Relaxed structures from a DFT study of these cases:
- the reaction Al(Me2amd)2* + H(Me2amd)(g) → Al(Me2amd)3* + H* (on O) (Me2amd = N,N'-dimethylacetamidinate) at a top Al atom (originally bonded to 3 O) on bare amorphous Al2O3
- the reaction Al(Me2amd)3* + 3 H* (on O) → Al vacancy holding 3 H + Al(Me2amd)3(g) (Me2amd = N,N'-dimethylacetamidinate) at a top Al atom (originally bonded to 3 O) on bare amorphous Al2O3
- the reaction Al* + 3 H(Me2amd)(g) → Al vacancy holding 3 H + Al(Me2amd)3(g) (Me2amd = N,N'-dimethylacetamidinate) at a top Al atom (originally bonded to 3 O) on bare amorphous Al2O3
- a top Al atom (originally bonded to 3 O) carrying 2 Me2amd (the surface has 2 H on its O atoms; Me2amd = N,N'-dimethylacetamidinate) on bare amorphous Al2O3
- a top Al atom (originally bonded to 3 O) carrying 3 Me2amd (the surface has 3 H on its O atoms; Me2amd = N,N'-dimethylacetamidinate) on bare amorphous Al2O3

They can include metastable forms and reference structures, such as a clean host or a free molecule. Learned potentials proposed many of the starting structures, and made any amorphous part.

A slab (Al36C12H36N6O57), relaxed in r2SCAN+rVV10 with the first 52 atoms held:
147
Lattice="10.3634 0 0 -0.0736 10.699 0 0 0 30" pbc="T T F"
H 0.559 4.656 6
H 9.607 0.713 6.199
H 5.632 10.403 6.731
O 0.467 5.129 6.829
O 9.748 10.666 6.761
H 9.216 6.821 7.071
O 5.081 10.394 7.52
H 5.85 3.325 7.611
H 1.074 0.032 7.696
O 8.667 6.339 7.703
O 9.895 2.857 7.856
O 7.309 9.059 7.923
O 7.394 1.112 8.008
O 5.21 2.731 8.013
O 2.407 3.369 8.13
Al 9.449 4.684 8.081
Al 1.776 5.05 8.104
O 2.843 6.349 8.106
Al 8.641 10.293 8.097
O 1.708 0.529 8.281
Al 1.059 2.227 8.485
Al 5.694 1.061 8.626
O 7.882 4.029 8.639
O 9.609 8.793 8.656
Al 8.473 2.212 8.85
Al 5.698 9.097 8.78
Al 8.071 7.672 8.858
O 3.776 9.044 9.201
Al 3.864 3.176 9.336
O 0.419 4.942 9.326
O 9.387 0.712 9.424
Al 3.141 7.388 9.432
O 4.031 1.361 9.509
O 6.329 7.542 9.528
Al 2.936 10.63 9.5
O 5.972 10.427 9.972
Al 6.879 4.149 10.114
O 0.801 2.328 10.245
O 5.134 4.168 10.174
Al 10.305 8.272 10.16
O 1.593 7.613 10.329
O 9.011 7.104 10.36
O 7.605 2.534 10.503
O 2.728 4.054 10.619
Al 0.226 0.58 10.739
O 4.096 6.629 10.674
Al 0.954 4.024 10.781
O 1.936 10.629 10.955
O 7.274 5.504 11.122
Al 5.875 6.843 11.183
O 9.971 9.604 11.252
Al 4.009 4.947 11.604
Al 5.852 10.171 11.686
Al 8.926 6.034 11.801
Al 8.123 1.927 12.04
O 10.129 4.636 12.003
Al 1.854 7.171 12.043
O 6.251 8.439 12.124
O 9.793 1.37 12.16
O 7.225 0.437 12.47
O 0.121 7.318 12.499
O 2.466 5.614 12.612
O 5.207 5.964 12.61
O 4.358 10.517 12.625
Al 2.46 10.37 12.672
O 4.623 3.479 12.825
O 2.617 8.489 12.935
Al 10.066 8.982 12.889
O 2.216 1.425 13.306
O 7.682 2.9 13.431
O 8.514 5.829 13.611
O 0.785 10.185 13.581
Al 0.385 1.294 13.68
O 8.528 9.009 13.747
Al 3.454 2.575 13.776
Al 6.872 8.382 13.775
Al 9.865 4.633 13.882
Al 7.862 10.656 14.052
Al 6.038 3.025 14.204
O 10.342 2.972 14.272
Al 5.109 6.003 14.298
Al 2.391 5.285 14.352
Al 4.766 10.668 14.409
O 4.802 1.702 14.602
O 6.359 9.911 14.621
O 9.216 0.843 14.74
Al 2.821 8.262 14.712
O 0.723 5.629 14.783
O 6.431 7.08 14.761
O 2.831 3.749 14.864
O 3.527 6.587 14.908
O 6.007 4.644 14.974
H 0.589 6.591 15.006
Al 8.781 2.553 15.198
Al 7.525 5.622 15.17
O 3.605 9.695 15.191
H 0.751 8.878 15.399
O 1.238 8.049 15.471
O 8.786 4.403 15.649
O 7.069 2.258 15.687
H 2.425 1.921 16.515
H 6.881 2.609 16.611
H 1.265 0.606 16.773
N 7.37 6.258 17.048
N 9.594 2.313 17.064
H 5.598 7.473 17.099
C 1.636 1.548 17.172
C 0.562 2.58 17.25
H 2.867 3.781 17.162
H 2.156 5.383 17.179
H 5.366 5.717 17.151
H 4.869 2.255 17.302
H 9.67 0.206 17.357
Al 9.293 4.423 17.402
H 8.072 0.941 17.467
N 0.778 3.846 17.491
C 6.002 6.534 17.491
C 2.111 4.396 17.64
C 9.122 1.086 17.707
N 9.53 6.34 17.726
C 8.341 6.916 17.687
H 0.711 7.793 17.73
H 7.175 8.695 17.976
H 2.087 1.359 18.15
N 6.552 3.106 18.157
H 8.915 8.901 18.228
C 5.25 2.486 18.3
C 0.261 7.04 18.383
C 8.073 8.226 18.37
H 1.038 6.329 18.639
H 5.947 6.551 18.584
H 2.346 4.513 18.704
H 9.218 1.155 18.798
H 4.513 3.137 18.786
H 5.28 1.541 18.861
N 8.42 4.095 19.053
C 7.199 3.531 19.203
H 10.301 7.512 19.315
H 7.947 8.09 19.449
H 10.147 4.821 19.968
C 9.121 4.567 20.236
H 5.604 3.11 20.6
C 6.645 3.418 20.604
H 8.673 5.472 20.674
H 9.178 3.811 21.026
H 6.726 4.365 21.14
H 7.212 2.68 21.177
